Relaxed structures: Sb(0001) on Mo2N(101) (anti-anatase structure)

The metal film is strained to fit the substrate, and the learned potential PET-MAD placed it. DFT then relaxed the substrate's upper half and the film's two nearest planes, with the rest of the film rigid.

The substrate's slab alone (60 Mo and 30 N atoms), relaxed in r2SCAN+rVV10:
90
Lattice="1.8175 3.8392 0 -19.3654 11.5177 0 0 0 32.7723" pbc="T T F"
N 0.513 2.096 5.5
N -7.597 5.936 5.5
N -2.633 5.936 5.5
N -15.707 9.775 5.5
N -10.743 9.775 5.5
Mo -3.543 4.019 5.693
Mo 1.42 4.019 5.693
Mo -11.653 7.858 5.693
Mo -6.689 7.858 5.693
Mo -14.799 11.698 5.693
N -5.227 4.812 6.407
N -0.263 4.812 6.407
N -13.336 8.652 6.407
N -8.373 8.652 6.407
N -16.483 12.491 6.407
Mo -1.127 2.87 6.519
Mo -9.237 6.709 6.519
Mo -4.273 6.709 6.519
Mo -17.347 10.548 6.519
Mo -12.383 10.548 6.519
Mo -6.815 5.567 7.386
Mo -1.851 5.567 7.386
Mo -14.924 9.407 7.386
Mo -9.961 9.407 7.386
Mo -18.07 13.246 7.386
Mo -4.16 4.306 8.244
Mo 0.803 4.306 8.244
Mo -12.27 8.146 8.244
Mo -7.306 8.146 8.244
Mo -15.416 11.985 8.244
Mo -1.637 3.115 9.161
N -5.805 5.085 9.241
N -0.841 5.085 9.241
Mo -9.747 6.954 9.161
Mo -4.783 6.954 9.161
N -13.915 8.925 9.241
N -8.951 8.925 9.241
Mo -17.856 10.793 9.161
Mo -12.893 10.793 9.161
N -17.061 12.764 9.241
Mo 0.646 2.044 10.222
N -3.321 3.922 10.17
N 1.642 3.922 10.17
Mo -7.464 5.883 10.222
Mo -2.5 5.883 10.222
N -11.431 7.761 10.17
N -6.467 7.761 10.17
Mo -15.574 9.723 10.222
Mo -10.61 9.723 10.222
N -14.577 11.601 10.17
Mo -8.152 8.577 11.143
Mo -4.979 4.712 11.179
Mo -0.049 4.731 11.152
Mo -13.089 8.583 11.182
Mo -16.234 12.405 11.168
Mo -2.289 3.415 12.026
Mo -5.408 7.235 11.961
Mo -10.396 7.27 11.99
Mo -18.477 11.084 11.956
Mo -13.5 11.112 12.002
Mo -0.007 2.353 12.875
N 0.955 4.202 12.867
Mo -8.107 6.178 12.871
N -7.153 8.026 12.854
Mo -11.167 10.017 12.942
N -15.202 11.816 12.925
N -3.95 4.161 12.986
N -12.06 8.055 12.961
Mo -16.132 9.972 12.998
Mo -3.02 6.114 13.096
Mo -5.601 4.916 13.945
Mo -16.814 12.55 13.946
Mo -0.479 5.064 14.044
Mo -8.628 8.846 14.026
Mo -13.598 8.761 14.081
Mo -6.123 7.617 14.539
Mo -19.149 11.44 14.525
Mo -10.92 7.651 14.657
Mo -14.205 11.455 14.688
Mo -3.031 3.789 14.784
Mo -11.573 10.134 15.437
Mo -15.076 13.832 15.432
Mo 0.097 2.198 15.487
Mo -8.15 6.107 15.454
Mo -3.916 6.17 15.469
N -1.845 2.484 15.61
N -10.136 6.204 15.66
N -13.446 10.008 15.734
N -17.08 13.718 15.734
N -5.967 6.064 15.751

The strained film alone (36 Sb atoms), relaxed in r2SCAN+rVV10:
36
Lattice="1.8175 3.8392 0 -19.3654 11.5177 0 0 0 32.7723" pbc="T T F"
Sb -0.188 3.063 17.94
Sb -7.29 5.585 17.945
Sb -2.835 6.244 17.929
Sb -9.909 8.788 17.913
Sb -16.939 11.388 17.917
Sb -12.509 12.005 17.897
Sb -12.252 9.597 19.437
Sb -14.84 12.812 19.437
Sb 0.089 0.652 19.466
Sb -2.553 3.834 19.454
Sb -9.648 6.387 19.453
Sb -5.19 7.012 19.467
Sb -4.984 4.496 21.831
Sb -0.545 5.136 21.831
Sb -7.606 7.696 21.831
Sb -14.667 10.255 21.831
Sb -10.227 10.895 21.831
Sb -17.288 13.455 21.831
Sb -0.277 2.79 23.342
Sb -7.338 5.349 23.342
Sb -2.898 5.989 23.342
Sb -9.959 8.549 23.342
Sb -17.02 11.108 23.342
Sb -12.581 11.748 23.342
Sb -0.009 0.444 25.613
Sb -2.63 3.643 25.613
Sb -9.691 6.203 25.613
Sb -5.252 6.843 25.613
Sb -12.313 9.402 25.613
Sb -14.935 12.601 25.613
Sb -4.984 4.496 27.123
Sb -0.545 5.136 27.123
Sb -7.606 7.696 27.123
Sb -14.667 10.255 27.123
Sb -10.227 10.895 27.123
Sb -17.288 13.455 27.123

The substrate's slab alone (60 Mo and 30 N atoms), relaxed in r2SCAN+rVV10:
90
Lattice="1.8175 3.8392 0 -19.3654 11.5177 0 0 0 32.7723" pbc="T T F"
N 0.513 2.096 5.5
N -7.597 5.936 5.5
N -2.633 5.936 5.5
N -15.707 9.775 5.5
N -10.743 9.775 5.5
Mo -3.543 4.019 5.693
Mo 1.42 4.019 5.693
Mo -11.653 7.858 5.693
Mo -6.689 7.858 5.693
Mo -14.799 11.698 5.693
N -5.227 4.812 6.407
N -0.263 4.812 6.407
N -13.336 8.652 6.407
N -8.373 8.652 6.407
N -16.483 12.491 6.407
Mo -1.127 2.87 6.519
Mo -9.237 6.709 6.519
Mo -4.273 6.709 6.519
Mo -17.347 10.548 6.519
Mo -12.383 10.548 6.519
Mo -6.815 5.567 7.386
Mo -1.851 5.567 7.386
Mo -14.924 9.407 7.386
Mo -9.961 9.407 7.386
Mo -18.07 13.246 7.386
Mo -4.16 4.306 8.244
Mo 0.803 4.306 8.244
Mo -12.27 8.146 8.244
Mo -7.306 8.146 8.244
Mo -15.416 11.985 8.244
Mo -1.637 3.115 9.161
N -5.805 5.085 9.241
N -0.841 5.085 9.241
Mo -9.747 6.954 9.161
Mo -4.783 6.954 9.161
N -13.915 8.925 9.241
N -8.951 8.925 9.241
Mo -17.856 10.793 9.161
Mo -12.893 10.793 9.161
N -17.061 12.764 9.241
Mo 0.646 2.044 10.222
N -3.321 3.922 10.17
N 1.642 3.922 10.17
Mo -7.464 5.883 10.222
Mo -2.5 5.883 10.222
N -11.431 7.761 10.17
N -6.467 7.761 10.17
Mo -15.574 9.723 10.222
Mo -10.61 9.723 10.222
N -14.577 11.601 10.17
Mo -4.988 4.746 11.165
Mo -0.024 4.746 11.165
Mo -13.098 8.585 11.165
Mo -8.134 8.585 11.165
Mo -16.244 12.424 11.165
Mo -2.271 3.431 11.988
Mo -10.381 7.27 11.988
Mo -5.417 7.27 11.988
Mo -18.491 11.11 11.988
Mo -13.527 11.11 11.988
Mo 0.051 2.328 12.932
N -3.979 4.185 12.926
N 0.985 4.185 12.926
Mo -8.058 6.168 12.932
Mo -3.095 6.168 12.932
N -12.089 8.024 12.926
N -7.125 8.024 12.926
Mo -16.168 10.007 12.932
Mo -11.204 10.007 12.932
N -15.235 11.864 12.926
Mo -5.512 4.93 14.033
Mo -0.548 4.93 14.033
Mo -13.622 8.769 14.033
Mo -8.658 8.769 14.033
Mo -16.768 12.609 14.033
Mo -2.917 3.796 14.634
Mo -11.027 7.636 14.634
Mo -6.063 7.636 14.635
Mo -19.137 11.475 14.635
Mo -14.173 11.475 14.634
Mo -0.344 2.395 15.431
Mo -8.453 6.234 15.431
Mo -3.489 6.234 15.431
Mo -16.563 10.074 15.431
Mo -11.599 10.074 15.431
N -2.258 2.31 15.697
N -5.404 6.149 15.697
N -13.514 9.988 15.697
N -8.55 9.988 15.697
N -16.66 13.827 15.697

The strained film alone (36 Sb atoms), relaxed in r2SCAN+rVV10:
36
Lattice="1.8175 3.8392 0 -19.3654 11.5177 0 0 0 32.7723" pbc="T T F"
Sb -1.313 2.164 17.727
Sb -3.934 5.363 17.727
Sb -10.995 7.923 17.727
Sb -6.556 8.563 17.727
Sb -13.617 11.122 17.727
Sb -16.239 14.322 17.727
Sb -3.668 2.948 19.25
Sb 0.771 3.588 19.25
Sb -6.29 6.147 19.25
Sb -13.351 8.707 19.25
Sb -8.912 9.346 19.25
Sb -15.973 11.906 19.25
Sb -6.071 3.63 21.73
Sb -1.631 4.27 21.73
Sb -8.693 6.829 21.73
Sb -15.753 9.389 21.73
Sb -11.314 10.029 21.73
Sb -18.375 12.588 21.73
Sb -1.364 1.924 23.241
Sb -3.985 5.123 23.241
Sb -11.046 7.683 23.241
Sb -6.607 8.322 23.241
Sb -13.668 10.882 23.241
Sb -16.29 14.081 23.241
Sb -3.717 2.777 25.512
Sb 0.722 3.417 25.512
Sb -6.339 5.976 25.512
Sb -13.4 8.536 25.512
Sb -8.961 9.176 25.512
Sb -16.022 11.735 25.512
Sb -6.071 3.63 27.022
Sb -1.631 4.27 27.022
Sb -8.693 6.829 27.022
Sb -15.753 9.389 27.022
Sb -11.314 10.029 27.022
Sb -18.375 12.588 27.022
